Relaxed structures from a DFT study of As on Si's site next to F on O's site in SiO2 (P3221)

They can include metastable forms and reference structures, such as a clean host or a free molecule. Learned potentials proposed many of the starting structures, and made any amorphous part.

A periodic cell (AsFO95Si47, charge +2), relaxed in HSE06:
144
Lattice="-12.4556 4.3147 0 -2.4911 -12.9442 0 7.4733 4.3147 10.9336" pbc="T T T"
Si -1.135 -2.08 0.041
Si -6.102 -2.028 0.032
Si -11.042 -2.09 0.061
F -2.273 -6.325 0.542
O -7.229 -6.179 0.648
O -12.252 -6.128 0.594
O -9.559 -1.791 0.619
O -4.635 -1.796 0.646
O -4.713 -10.396 0.676
O -12.151 2.519 0.696
O -7.2 2.521 0.682
O -2.251 -11.234 1.063
O -4.753 -6.959 1.141
O -9.743 -6.842 1.07
O -9.672 1.792 1.13
O -4.711 1.841 1.137
O -7.101 -2.457 1.226
O -2.168 -2.523 1.197
O -11.898 -2.59 1.362
Si -11.184 -6.549 1.723
Si -3.641 -10.864 1.789
Si -6.238 -6.575 1.838
Si -8.56 -2.171 1.829
Si -3.616 -2.223 1.828
Si -11.089 2.092 1.827
Si -6.148 2.091 1.825
O -4.114 -3.598 2.512
O -6.647 -7.916 2.588
O -11.653 -7.832 2.555
O 0.869 -3.571 2.574
O -9.079 -3.515 2.586
O -6.607 0.734 2.564
O -1.671 0.79 2.585
O -11.05 -5.281 2.744
O -3.403 -9.621 2.791
Si -0.146 -6.974 2.775
O -6.016 -5.357 2.839
O -1.278 -8.076 2.861
O 1.481 -1.059 2.933
O -8.539 -0.999 2.926
O -3.537 -1.046 2.924
O -6.063 3.269 2.929
O -0.709 -5.56 3.261
Si -10.103 -4.276 3.532
Si -5.087 -4.27 3.602
Si -7.637 -8.595 3.68
Si -2.546 -8.647 3.724
Si -7.572 0.066 3.666
Si -2.62 0.057 3.662
Si -10.077 4.374 3.66
Si 0.038 -4.207 3.782
O -11.292 -3.03 3.983
O -3.488 -7.448 4.228
O -8.57 -7.426 4.299
O -6.042 -3.164 4.265
O -1.012 -3.192 4.422
O -3.577 1.14 4.373
O 1.408 1.13 4.374
O -8.502 1.175 4.37
O -4.219 -4.995 4.743
O -9.383 -4.953 4.791
O -6.699 -0.68 4.801
O -1.685 -0.661 4.766
O -9.129 3.698 4.776
O -4.245 3.656 4.82
O 1.053 -4.813 4.91
O -1.902 -9.388 4.988
Si -3.76 -6.383 5.418
Si 1.258 -6.313 5.426
Si -6.169 -2.061 5.436
Si -8.777 -6.333 5.466
Si -1.197 -1.997 5.507
Si -8.647 2.333 5.48
Si -3.703 2.29 5.497
Si 1.205 2.189 5.569
O -9.733 -2.178 5.999
O -7.38 -6.077 6.218
O -2.394 -6.131 6.231
O -4.757 -1.809 6.16
O 0.23 -1.726 6.212
O 2.622 2.542 6.249
O -7.233 2.592 6.21
O -2.262 2.554 6.173
O -4.903 -6.929 6.414
O 0.112 -6.857 6.384
O -7.22 -2.627 6.531
O -7.35 6.085 6.545
O -2.258 -2.469 6.617
O 2.733 -2.452 6.594
O -4.746 1.813 6.634
O 0.183 1.623 6.676
Si -6.251 -6.629 7.25
Si -8.658 -2.427 7.199
Si -1.254 -6.616 7.251
Si -3.707 -2.276 7.293
Si 1.296 -2.264 7.287
Si -1.246 2.027 7.316
Si -6.178 2.071 7.31
Si 3.727 2.06 7.312
O -4.159 -3.675 7.946
O 0.827 -3.656 7.943
O -1.654 -7.992 7.971
O -9.116 -3.719 8.019
O -6.705 0.679 7.953
O -1.83 0.695 7.994
O 3.245 0.674 7.999
O -4.219 4.954 8
O 3.845 -5.458 8.192
O -6 -5.501 8.369
O -1 -5.481 8.356
O -1.049 3.177 8.43
O -3.637 -1.151 8.454
O 1.427 -1.186 8.502
O -6.064 3.147 8.509
O 3.915 3.175 8.454
Si -7.637 -0.129 8.957
Si -5.087 -4.375 9.063
Si -0.098 -4.359 9.068
Si -2.681 -0.048 9.133
Si 2.291 0.016 9.092
Si -0.1 4.285 9.11
Si 2.384 -8.681 9.154
Si -5.093 4.259 9.17
O 3.745 -3.336 9.645
O -6.059 -3.269 9.728
O 1.465 -7.546 9.83
O -1.058 -3.273 9.771
O -1.022 5.404 9.806
O -3.589 1.018 9.935
O 1.409 1.068 9.892
O -6.021 5.361 9.887
O -6.798 -0.788 10.146
O -4.157 -5.025 10.211
O 0.857 -5.017 10.189
O -1.655 -0.739 10.174
O 3.33 -0.66 10.24
O 0.856 3.612 10.225
O -4.178 3.543 10.306
O 5.813 3.579 10.264
As 3.68 -2.17 10.816
Si 1.328 -6.372 10.929
Si -6.209 -2.133 10.851
Si -1.198 -2.109 10.871
Si -1.154 6.565 10.92

A periodic cell (AsFO95Si47), relaxed in HSE06:
144
Lattice="-12.4556 4.3147 0 -2.4911 -12.9442 0 7.4733 4.3147 10.9336" pbc="T T T"
Si -6.285 -10.696 0.02
Si -8.696 -6.351 0.024
Si -3.69 -6.344 0.019
Si -1.218 -2.099 0.008
Si -6.193 -2.038 0.03
As -13.556 -7.593 0.605
O -7.244 -6.101 0.677
O -2.266 -6.108 0.731
O -9.736 -1.811 0.705
O -4.771 -1.774 0.735
O -7.311 2.563 0.71
O -2.521 -10.913 0.8
O -12.291 2.489 0.788
O -4.995 -10.305 0.882
O -12.326 -6.336 0.902
O -4.894 1.659 1.037
O -4.762 -6.826 1.122
O -2.31 -2.601 1.076
O -12.222 -2.532 1.108
O -9.783 1.815 1.056
O -9.717 -6.795 1.19
O -7.252 -2.482 1.163
Si -3.781 -10.818 1.794
Si -6.193 -6.561 1.812
Si -1.18 -6.582 1.828
Si -8.692 -2.258 1.848
Si -3.695 -2.273 1.826
Si -11.159 2.043 1.85
Si -6.253 2.03 1.804
Si -11.125 -6.62 1.951
O -6.696 -7.919 2.513
O -1.652 -7.943 2.539
O -9.164 -3.633 2.54
O -6.79 0.696 2.519
O -1.635 0.699 2.476
O -4.198 -3.616 2.55
O -11.586 0.665 2.559
O -11.465 -8.006 2.724
O -6.071 -5.408 2.934
O -3.483 -1.117 2.929
O -6.019 3.171 2.914
O -3.519 -9.754 2.97
O -11.036 -5.409 3.011
O -1.018 -5.431 2.951
O -8.614 -1.114 2.985
O 1.483 -1.129 2.977
Si -7.599 -8.654 3.624
Si -2.591 -8.632 3.646
Si -2.543 -0.005 3.614
Si -10.061 -4.322 3.689
Si -5.133 -4.318 3.659
Si -0.078 -4.339 3.668
Si -7.669 -0.005 3.67
Si -10.061 4.286 3.727
O -3.552 -7.525 4.31
O -3.487 1.087 4.329
O 1.437 1.134 4.306
O -8.568 -7.595 4.357
O -10.951 -3.217 4.448
O -6.066 -3.22 4.377
O -1.014 -3.226 4.36
O -8.587 1.095 4.41
O -6.686 -0.691 4.747
O -1.579 -0.688 4.714
O -4.136 3.606 4.717
O -1.669 -9.303 4.79
O -9.099 -5.045 4.759
O -4.195 -5.022 4.767
O 0.853 -5.019 4.795
O -9.268 3.597 4.935
Si -3.675 -6.388 5.441
Si -3.654 2.249 5.435
Si -8.659 -6.423 5.461
Si 1.345 -6.358 5.541
Si -6.174 -2.036 5.468
Si -1.137 -2.049 5.456
Si -8.69 2.232 5.55
Si 1.307 2.262 5.461
O -7.213 -6.199 6.126
O -2.239 -6.133 6.123
O -4.73 -1.747 6.122
O -7.232 2.58 6.136
O 0.285 -1.811 6.181
O -2.249 2.514 6.172
O 2.73 2.505 6.175
O -9.71 -1.751 6.283
O -4.748 1.794 6.531
O -4.713 -6.887 6.57
O 0.253 -6.804 6.64
O -7.208 -2.48 6.622
O -2.237 -2.472 6.554
O 0.241 1.771 6.567
O -7.235 6.104 6.598
O 2.762 -2.583 6.711
Si -3.671 -2.224 7.243
Si -6.163 2.084 7.235
Si -6.145 -6.624 7.251
Si -1.202 -6.558 7.283
Si 1.31 -2.263 7.345
Si -1.177 2.044 7.282
Si 3.799 2.071 7.303
Si -8.614 -2.24 7.367
O -4.171 -3.61 7.898
O -6.732 0.723 7.87
O -1.67 -7.921 8.001
O -9.087 -3.627 8.032
O -1.66 0.685 7.997
O 3.307 0.73 8.045
O -4.129 4.974 7.992
O 0.769 -3.598 8.06
O -6.028 -5.432 8.325
O -1.147 -5.37 8.372
O -3.544 -1.093 8.381
O 1.438 -1.079 8.432
O -6.01 3.197 8.393
O -1.034 3.203 8.391
O 3.942 3.251 8.395
O 4.004 -5.442 8.528
Si -5.094 -4.316 9.008
Si 2.403 -8.62 9.13
Si -0.215 -4.297 9.128
Si -2.619 0.006 9.105
Si 2.364 0.027 9.148
Si -7.581 0.099 9.083
Si -5.079 4.302 9.105
Si -0.115 4.313 9.104
O 1.496 -7.496 9.833
O -6.024 -3.224 9.765
O -1.15 -3.195 9.837
O 3.903 -3.149 9.793
O -3.557 1.124 9.784
O -6.015 5.415 9.795
O -1.072 5.404 9.801
O 1.407 1.114 9.854
O -4.163 -5.014 10.137
O 0.669 -5.034 10.25
F -6.522 -0.343 10.152
O -4.165 3.626 10.244
O 0.807 3.633 10.237
O -1.716 -0.675 10.254
O 3.3 -0.651 10.273
O 5.794 3.597 10.255
Si -3.685 2.25 10.928
Si -1.223 6.578 10.89

A periodic cell (AsFO95Si47, charge -2), relaxed in HSE06:
144
Lattice="-12.4556 4.3147 0 -2.4911 -12.9442 0 7.4733 4.3147 10.9336" pbc="T T T"
Si -6.251 -10.661 0.023
Si -11.098 -2.054 0.02
Si -6.162 -2.022 0.019
Si -3.666 -6.429 0.071
Si -8.849 -6.448 0.2
O -10.661 -6.403 0.315
O -7.167 -6.262 0.536
O -9.698 -1.688 0.748
O -4.749 -1.725 0.732
O -12.259 2.479 0.705
O -2.538 -11.209 0.818
O -2.268 -6.007 0.783
O -7.344 2.584 0.757
O -4.983 -10.283 0.919
O -4.903 1.722 1.014
O -2.288 -2.552 1.102
O -7.224 -2.461 1.147
O -9.778 1.721 1.069
O -12.153 -2.403 1.186
O -4.708 -6.767 1.252
Si -3.757 -10.878 1.775
Si -6.225 -6.555 1.786
Si -1.164 -6.532 1.822
Si -3.696 -2.266 1.828
Si -8.655 -2.226 1.848
Si -11.166 2.056 1.804
Si -6.243 2.079 1.818
O -9.052 -6.91 1.869
Si -10.667 -6.674 1.9
O -11.556 -7.908 2.482
O -1.629 -7.932 2.481
O -9.156 -3.602 2.508
O -4.212 -3.625 2.508
O -6.738 0.73 2.546
O -1.722 0.69 2.501
O -6.575 -7.887 2.647
O 0.814 -3.593 2.568
O 1.478 -1.049 2.849
O -3.417 -9.803 2.934
O -11.018 -5.412 2.897
O -6.178 -5.323 2.866
O -5.995 3.217 2.921
O -1.039 -5.429 3.003
O -8.519 -1.13 3.023
O -3.537 -1.143 2.969
Si -2.53 -8.652 3.605
Si -10.067 -4.329 3.626
Si -5.166 -4.326 3.612
Si -2.613 -0.009 3.638
Si -10.024 4.345 3.577
Si -7.575 -8.618 3.66
Si -0.095 -4.321 3.68
Si -7.596 0 3.697
O -3.498 -7.588 4.326
O 1.485 1.117 4.3
O -10.945 -3.22 4.408
O -5.996 -3.193 4.401
O -1.044 -3.228 4.384
O -8.565 1.059 4.42
O -3.565 1.062 4.36
O -8.545 -7.637 4.494
O -1.572 -9.3 4.734
O -9.118 -5.057 4.708
O -4.227 -5.097 4.679
O -1.65 -0.689 4.736
O -9.162 3.595 4.719
O 0.875 -5.003 4.771
O -6.59 -0.668 4.763
O -4.159 3.575 4.762
Si -3.693 -6.422 5.416
Si 1.333 2.254 5.433
Si -8.645 -6.381 5.486
Si 1.351 -6.359 5.508
Si -6.149 -2.03 5.513
Si -1.187 -2.044 5.468
Si -3.72 2.213 5.482
Si -8.703 2.255 5.495
O -7.207 -6.09 6.147
O -2.286 -6.106 6.139
O 0.231 -1.754 6.159
O -2.307 2.46 6.215
O 2.736 2.469 6.188
O -7.28 2.555 6.173
O -4.744 -1.766 6.257
O -9.734 -1.74 6.283
O -4.751 -6.913 6.532
O 0.215 1.816 6.51
O 0.217 -6.805 6.567
O -7.257 -2.481 6.579
O -2.254 -2.504 6.574
O 2.671 -2.502 6.608
O -4.813 1.733 6.559
O -7.207 6.196 6.652
Si -6.155 -6.594 7.26
Si -1.205 -6.526 7.265
Si -3.644 -2.236 7.347
Si 1.258 -2.192 7.324
Si -6.239 1.984 7.281
Si -1.18 2.044 7.289
Si 3.808 2.099 7.332
Si -8.623 -2.185 7.395
O -6.825 0.621 7.868
O -1.655 -7.895 7.989
O 3.333 -7.923 7.999
O -4.093 -3.63 8.012
O -1.585 0.695 8.047
O -4.202 5.004 7.964
O 0.678 -3.462 8.113
O 3.388 0.747 8.091
O 1.431 -0.964 8.338
O -5.974 -5.438 8.352
O -1.101 -5.351 8.352
O -3.438 -1.083 8.445
O -6.044 3.162 8.376
O -1.028 3.248 8.36
O 3.876 3.309 8.393
O 4.003 -5.419 8.543
Si 2.402 -8.605 9.112
Si -5.126 -4.268 9.086
Si 2.411 0.008 9.148
Si -5.102 4.253 9.077
Si -0.106 4.345 9.091
Si -0.245 -4.254 9.186
Si -2.446 -0.054 9.213
Si -7.36 -0.034 9.324
O -6.158 -3.16 9.586
O -6.038 5.324 9.837
O -1.033 5.46 9.791
O 1.529 -7.506 9.885
O -3.367 1.054 9.938
O 1.498 1.115 9.879
O -1.265 -3.352 10.01
O 3.938 -3.378 10.025
F -6.09 0.786 10.121
O -4.111 3.568 10.146
O 0.744 -5.027 10.195
O 3.313 -0.798 10.196
O -1.409 -0.717 10.229
O 5.794 3.534 10.175
O 0.813 3.632 10.209
O -4.284 -4.993 10.262
As -6.233 -1.772 10.752
Si 6.264 2.195 10.916
Si -1.249 6.598 10.92

A periodic cell (AsFO95Si47, charge +2), relaxed in DD-r2SCAN (41.7% exact exchange):
144
Lattice="-12.2604 4.2471 0 -2.4521 -12.7414 0 7.3562 4.2471 10.7833" pbc="T T T"
Si -10.867 -2.036 0.05
Si -5.994 -1.975 0.027
Si -1.104 -2.016 0.033
F -2.187 -6.181 0.512
O -4.579 -10.239 0.62
O -7.052 -6.078 0.6
O -11.993 -6.035 0.551
O -9.386 -1.763 0.588
O -4.524 -1.767 0.609
O -11.914 2.488 0.645
O -7.029 2.485 0.632
O -2.152 -11.049 1.092
O -9.524 -6.74 1.101
O -9.469 1.778 1.148
O -4.616 -6.826 1.166
O -2.091 -2.477 1.206
O -6.958 -2.42 1.227
O -4.581 1.806 1.152
O -11.691 -2.563 1.342
Si -10.979 -6.478 1.704
Si -3.565 -10.721 1.763
Si -6.116 -6.495 1.814
Si -8.419 -2.161 1.801
Si -3.548 -2.214 1.802
Si -10.901 2.042 1.796
Si -6.028 2.03 1.795
O -4.068 -3.592 2.432
O -11.482 -7.769 2.478
O -6.559 -7.84 2.507
O -8.951 -3.506 2.513
O -11.423 0.689 2.487
O -6.52 0.672 2.479
O -1.666 0.722 2.497
Si -0.155 -6.888 2.729
O -3.388 -9.519 2.806
O -1.273 -7.989 2.794
O -10.893 -5.249 2.757
O -5.951 -5.317 2.854
O -3.505 -1.081 2.927
O 1.428 -1.084 2.933
O -8.429 -1.025 2.919
O -5.98 3.165 2.929
O -0.734 -5.496 3.214
Si -9.951 -4.223 3.496
Si -7.529 -8.469 3.628
Si -5.027 -4.204 3.554
Si -2.6 0.049 3.609
Si -7.475 0.065 3.608
Si -9.945 4.303 3.608
Si -2.53 -8.513 3.679
Si 0.007 -4.146 3.704
O -11.119 -2.984 3.928
O -3.449 -7.297 4.142
O -8.448 -7.29 4.213
O -5.958 -3.07 4.173
O -1.017 -3.109 4.316
O -8.386 1.201 4.262
O -3.539 1.157 4.277
O 1.364 1.16 4.268
O -4.164 -4.875 4.715
O -1.671 -0.611 4.735
O -9.227 -4.85 4.76
O 1.009 -4.726 4.836
O -6.61 -0.627 4.766
O -4.175 3.636 4.784
O -9.015 3.68 4.753
O -1.877 -9.196 4.958
Si -3.67 -6.256 5.347
Si -8.607 -6.222 5.394
Si 1.267 -6.202 5.35
Si -6.051 -2 5.36
Si -1.158 -1.949 5.426
Si -8.494 2.317 5.402
Si -3.621 2.272 5.421
Si 1.211 2.182 5.488
O -9.521 -2.107 5.879
O -4.627 -1.767 6.038
O -7.193 -5.984 6.089
O -2.279 -6.021 6.095
O 0.281 -1.707 6.083
O -2.17 2.502 6.055
O 2.647 2.502 6.112
O -7.067 2.553 6.083
O 0.181 -6.76 6.348
O -4.749 -6.818 6.383
O -7.052 -2.578 6.476
O 2.746 -2.43 6.538
O -7.166 5.987 6.503
O -2.171 -2.44 6.557
O 0.242 1.602 6.619
O -4.62 1.789 6.578
Si -8.501 -2.404 7.099
Si -6.123 -6.547 7.156
Si -1.206 -6.534 7.154
Si -3.627 -2.262 7.189
Si 1.298 -2.255 7.182
Si -6.064 2.02 7.207
Si -1.201 1.968 7.216
Si 3.693 2.003 7.209
O -1.653 -7.906 7.823
O -4.115 -3.657 7.793
O 0.803 -3.642 7.798
O -6.61 0.632 7.804
O -1.797 0.631 7.845
O 3.179 0.622 7.847
O -8.998 -3.706 7.856
O -4.165 4.835 7.853
O 3.774 -5.414 8.13
O -5.928 -5.453 8.302
O -0.997 -5.438 8.291
O -3.587 -1.176 8.369
O 1.389 -1.204 8.406
O -5.996 3.067 8.421
O -1.055 3.085 8.353
O 3.829 3.085 8.374
Si -7.525 -0.125 8.846
Si -5.025 -4.304 8.939
Si -0.111 -4.289 8.947
Si 2.324 -8.541 9.019
Si -2.651 -0.049 9.005
Si 2.237 0.011 8.96
Si -5.038 4.198 9.039
Si -0.122 4.218 8.984
O 3.704 -3.241 9.51
O 1.422 -7.381 9.643
O -5.981 -3.181 9.563
O -1.055 -3.176 9.599
O -1.029 5.358 9.637
O -3.55 1.05 9.743
O 1.371 1.089 9.716
O -5.95 5.325 9.707
O -6.684 -0.732 10.046
O -4.095 -4.898 10.1
O 0.834 -4.887 10.092
O -1.648 -0.683 10.084
O 3.26 -0.622 10.122
O 0.829 3.599 10.117
O -4.134 3.532 10.194
O 5.705 3.576 10.155
Si -6.081 -2.075 10.706
Si -1.152 -2.052 10.726
As 3.657 -2.104 10.683
Si 1.329 -6.249 10.773
Si -1.113 6.49 10.767

A periodic cell (AsFO95Si47), relaxed in DD-r2SCAN (41.7% exact exchange):
144
Lattice="-12.2604 4.2471 0 -2.4521 -12.7414 0 7.3562 4.2471 10.7833" pbc="T T T"
Si -6.179 -10.497 0.016
Si -8.539 -6.214 0.016
Si -3.603 -6.221 0.02
Si -6.075 -1.979 0.022
Si -1.18 -2.048 0
As -13.325 -7.457 0.59
O -7.073 -5.996 0.615
O -9.53 -1.772 0.65
O -7.124 2.523 0.64
O -2.172 -5.99 0.69
O -4.64 -1.74 0.676
O -12.04 2.436 0.728
O -2.426 -10.685 0.832
O -4.87 -10.102 0.818
O -12.073 -6.257 0.862
O -4.632 -6.712 1.143
O -2.219 -2.571 1.091
O -11.974 -2.498 1.119
O -4.753 1.628 1.073
O -9.56 1.806 1.072
O -9.497 -6.676 1.212
O -7.086 -2.431 1.178
Si -3.713 -10.635 1.765
Si -6.078 -6.473 1.778
Si -1.134 -6.495 1.801
Si -3.617 -2.256 1.792
Si -8.538 -2.235 1.815
Si -10.953 1.996 1.818
Si -6.137 1.98 1.775
Si -10.912 -6.536 1.936
O -6.61 -7.829 2.429
O -6.712 0.652 2.442
O -1.629 0.671 2.387
O -1.647 -7.85 2.462
O -9.031 -3.607 2.465
O -4.156 -3.594 2.47
O -11.396 0.618 2.489
O -11.266 -7.922 2.673
O -6.004 -5.355 2.923
O -0.997 -5.384 2.948
O -3.439 -1.13 2.913
O -5.952 3.092 2.907
O -3.5 -9.621 2.978
O -10.87 -5.353 3.011
O -8.506 -1.127 2.973
O 1.45 -1.139 2.966
Si -2.519 0.009 3.547
Si -7.504 -8.508 3.566
Si -2.572 -8.483 3.596
Si -0.08 -4.262 3.616
Si -9.915 -4.238 3.641
Si -5.082 -4.241 3.602
Si -7.581 0.006 3.614
Si -9.91 4.221 3.68
O -3.515 -7.353 4.214
O -1.008 -3.124 4.246
O -3.453 1.119 4.216
O 1.413 1.165 4.198
O -8.454 -7.42 4.251
O -5.996 -3.116 4.271
O -8.486 1.129 4.304
O -10.789 -3.108 4.35
O -8.962 -4.906 4.737
O -4.154 -4.891 4.734
O -6.612 -0.627 4.717
O -1.563 -0.621 4.668
O -4.094 3.6 4.682
O -1.655 -9.108 4.751
O 0.833 -4.878 4.777
O -9.145 3.584 4.919
Si -3.58 2.243 5.348
Si -8.501 -6.29 5.383
Si -3.599 -6.249 5.363
Si -6.063 -1.969 5.386
Si -1.101 -1.984 5.366
Si 1.313 2.257 5.375
Si 1.349 -6.221 5.472
Si -8.545 2.218 5.476
O -7.042 -6.098 6
O -2.15 -6.017 5.991
O -4.609 -1.695 5.989
O -7.077 2.527 6.022
O -2.161 2.481 6.039
O 2.744 2.479 6.049
O 0.326 -1.777 6.058
O -9.501 -1.709 6.177
O -4.58 -6.768 6.517
O -2.16 -2.427 6.48
O 0.292 1.744 6.497
O -4.622 1.765 6.466
O -7.066 6.013 6.54
O 0.298 -6.685 6.587
O 2.759 -2.553 6.649
O -7.037 -2.441 6.564
Si -6.027 -6.54 7.149
Si -3.601 -2.194 7.128
Si -6.046 2.024 7.135
Si -1.17 -6.468 7.173
Si 1.3 -2.251 7.24
Si -1.137 1.99 7.167
Si 3.761 2.021 7.199
Si -8.449 -2.222 7.276
O -4.137 -3.574 7.734
O -6.623 0.665 7.736
O -1.663 -7.835 7.836
O -1.644 0.632 7.835
O -4.076 4.853 7.838
O -8.952 -3.606 7.891
O 0.73 -3.583 7.909
O 3.238 0.681 7.89
O -5.953 -5.383 8.248
O -1.17 -5.32 8.288
O -3.506 -1.106 8.292
O 1.393 -1.101 8.348
O -5.933 3.107 8.308
O -1.034 3.111 8.303
O 3.864 3.165 8.316
O 3.951 -5.399 8.462
Si -5.03 -4.242 8.872
Si 2.348 -8.48 9.006
Si -0.253 -4.223 8.997
Si -2.596 0.016 8.968
Si 2.308 0.025 9.015
Si -7.45 0.086 8.971
Si -5.021 4.238 8.972
Si -0.132 4.246 8.965
O -5.944 -3.152 9.621
O 3.852 -3.079 9.644
O -3.513 1.163 9.595
O -5.945 5.377 9.604
O -1.076 5.355 9.617
O 1.452 -7.331 9.655
O -1.163 -3.088 9.655
O 1.368 1.132 9.681
O -4.088 -4.89 10.004
F -6.387 -0.299 10.038
O 0.607 -4.913 10.148
O -1.707 -0.609 10.146
O -4.123 3.62 10.14
O 0.785 3.621 10.117
O 3.24 -0.609 10.152
O 5.687 3.586 10.157
Si -1.172 6.503 10.722
Si -3.607 2.245 10.769

A periodic cell (AsFO95Si47, charge -2), relaxed in DD-r2SCAN (41.7% exact exchange):
144
Lattice="-12.2604 4.2471 0 -2.4521 -12.7414 0 7.3562 4.2471 10.7833" pbc="T T T"
Si -6.124 -10.475 0.017
Si -10.922 -2.007 0.004
Si -6.051 -1.972 0.001
Si -3.605 -6.295 0.071
Si -8.707 -6.324 0.178
O -10.49 -6.283 0.299
O -7.037 -6.17 0.504
O -12.01 2.426 0.649
O -9.515 -1.663 0.701
O -4.623 -1.717 0.671
O -7.149 2.513 0.679
O -4.795 -10.141 0.809
O -2.206 -5.88 0.751
O -2.385 -11.063 0.906
O -2.199 -2.522 1.131
O -7.07 -2.43 1.144
O -9.558 1.688 1.092
O -4.73 1.699 1.078
O -11.936 -2.398 1.178
O -4.611 -6.658 1.26
Si -3.668 -10.752 1.758
O -8.905 -6.818 1.824
Si -6.13 -6.488 1.759
Si -1.141 -6.462 1.784
Si -3.629 -2.269 1.797
Si -8.508 -2.222 1.807
Si -10.968 1.987 1.774
Si -6.117 2.01 1.792
Si -10.507 -6.594 1.861
O -1.661 -7.858 2.377
O -11.379 -7.838 2.405
O -9.029 -3.596 2.421
O -4.179 -3.624 2.425
O -1.739 0.625 2.425
O 0.787 -3.597 2.484
O -6.643 0.659 2.464
O -6.49 -7.835 2.563
O -3.41 -9.703 2.947
O -10.861 -5.373 2.882
O -6.119 -5.297 2.867
O 1.441 -1.088 2.85
O -5.949 3.121 2.922
O -1.024 -5.417 3.001
O -8.404 -1.166 3.006
O -3.522 -1.181 2.964
Si -2.526 -8.526 3.546
Si -9.878 4.265 3.522
Si -7.487 -8.499 3.61
Si -9.927 -4.266 3.566
Si -5.118 -4.271 3.557
Si -0.112 -4.27 3.623
Si -7.5 -0.013 3.634
Si -2.613 -0.027 3.586
O -3.468 -7.439 4.237
O 1.455 1.131 4.198
O -1.058 -3.155 4.265
O -10.786 -3.13 4.301
O -5.936 -3.112 4.294
O -8.461 1.073 4.297
O -3.548 1.066 4.268
O -8.431 -7.483 4.399
O -4.181 -4.982 4.648
O -1.552 -9.115 4.675
O -8.988 -4.94 4.674
O 0.846 -4.884 4.747
O -1.655 -0.656 4.702
O -6.515 -0.625 4.733
O -4.124 3.542 4.736
O -9.018 3.575 4.687
Si -3.615 -6.3 5.344
Si 1.347 2.245 5.34
Si -8.485 -6.259 5.412
Si 1.354 -6.242 5.43
Si -6.037 -1.986 5.432
Si -1.156 -2.012 5.38
Si -8.543 2.225 5.406
Si -3.643 2.186 5.409
O -7.035 -5.993 6.024
O -2.192 -6.005 6.012
O 0.28 -1.754 6.014
O 2.767 2.447 6.041
O -7.102 2.466 6.037
O -4.611 -1.75 6.115
O -2.204 2.419 6.066
O -9.522 -1.714 6.162
O 0.286 1.795 6.45
O -4.617 -6.797 6.491
O 0.27 -6.712 6.511
O -7.083 -2.455 6.535
O -2.162 -2.491 6.517
O 2.685 -2.471 6.545
O -4.666 1.697 6.531
O -7.032 6.097 6.603
Si -6.04 -6.51 7.166
Si -1.166 -6.459 7.159
Si -3.568 -2.233 7.238
Si 1.254 -2.2 7.205
Si -6.116 1.916 7.187
Si -1.132 1.982 7.169
Si 3.77 2.038 7.218
Si -8.465 -2.175 7.301
O -1.658 -7.831 7.818
O -6.702 0.56 7.756
O -4.153 4.885 7.816
O -8.996 -3.589 7.866
O -4.058 -3.615 7.867
O 0.658 -3.48 7.941
O -1.568 0.623 7.861
O 3.299 0.68 7.904
O 1.37 -1.008 8.25
O -5.914 -5.391 8.287
O -1.099 -5.337 8.285
O -5.99 3.087 8.279
O -1.032 3.135 8.282
O 3.801 3.199 8.317
O -3.401 -1.107 8.35
O 3.93 -5.369 8.466
Si -5.061 4.193 8.944
Si 2.333 -8.473 8.99
Si -5.065 -4.209 8.971
Si 2.336 0.003 8.998
Si -0.129 4.265 8.953
Si -0.258 -4.199 9.052
Si -2.418 -0.051 9.062
Si -7.255 -0.038 9.214
O -6.065 -3.088 9.46
O -5.982 5.299 9.647
O -1.049 5.396 9.604
O 1.445 -7.351 9.685
O -3.323 1.088 9.725
O 1.443 1.144 9.672
O -1.264 -3.251 9.811
O 3.865 -3.289 9.864
F -6.003 0.806 9.982
O -4.096 3.555 10.047
O 0.706 -4.902 10.113
O 3.231 -0.738 10.082
O -1.388 -0.65 10.106
O 5.671 3.537 10.1
O 0.789 3.623 10.097
O -4.216 -4.89 10.15
As -6.104 -1.733 10.632
Si 6.178 2.186 10.769
Si -1.201 6.499 10.76
